Relaxed surfaces of Sc2HfN3 (P-3m1)

Miller indices refer to the conventional cell with roughly a = 3.2 Å, c = 7.7 Å. A slab's termination, or an adsorbate's site, needn't be the most stable one. Unless it was free, the lattice is the bulk crystal's, which may come from another functional.

A (10-12) slab with HfN3 beyond the crystal's formula (Hf10N30Sc18), relaxed in PBEsol:
58
Lattice="6.3287 0 0 0 9.4971 0 0 0 23.9862" pbc="T T F"
Sc 1.582 1.724 7.544
Sc 4.747 4.603 7.492
N 0.032 9.463 7.53
N 3.133 9.463 7.53
Sc 4.747 1.572 7.589
N 3.289 3.047 7.605
N 6.204 3.047 7.605
N 3.236 6.503 7.594
N 6.257 6.503 7.594
Hf 1.582 7.92 7.574
Hf 4.747 7.967 7.612
N 1.582 1.601 9.733
Sc 0.023 3.159 9.68
Sc 3.141 3.159 9.68
N 4.747 4.761 9.702
Hf 0.027 6.274 9.667
Hf 3.137 6.274 9.667
N 1.582 7.886 9.681
N 4.747 7.904 9.717
Sc 0.007 0.054 9.789
Sc 3.157 0.054 9.789
N 4.747 1.561 9.787
N 1.582 4.787 9.89
N 0 0.004 11.993
N 3.164 0.004 11.993
Sc 1.582 1.588 11.998
Sc 4.747 1.579 11.973
N 0.004 3.192 12.03
N 3.16 3.192 12.03
Hf 4.747 4.75 11.977
Hf 1.582 4.756 12.01
N 3.169 6.313 11.956
N 6.324 6.313 11.956
Sc 1.582 7.926 12.013
Sc 4.747 7.917 11.988
N 4.747 4.718 14.096
N 1.582 7.944 14.199
Sc 3.172 9.452 14.198
Sc 6.321 9.452 14.198
N 1.582 1.601 14.269
N 4.747 1.619 14.306
Hf 3.191 3.231 14.319
Hf 6.302 3.231 14.319
N 1.582 4.745 14.285
Sc 3.187 6.346 14.306
Sc 6.306 6.346 14.306
N 4.747 7.904 14.254
Hf 1.582 1.538 16.374
Hf 4.747 1.586 16.413
N 0.072 3.002 16.393
N 3.093 3.002 16.393
N 0.124 6.458 16.381
N 3.04 6.458 16.381
Sc 4.747 7.782 16.442
Sc 1.582 7.933 16.397
N 3.196 0.042 16.456
N 6.297 0.042 16.456
Sc 1.582 4.902 16.494
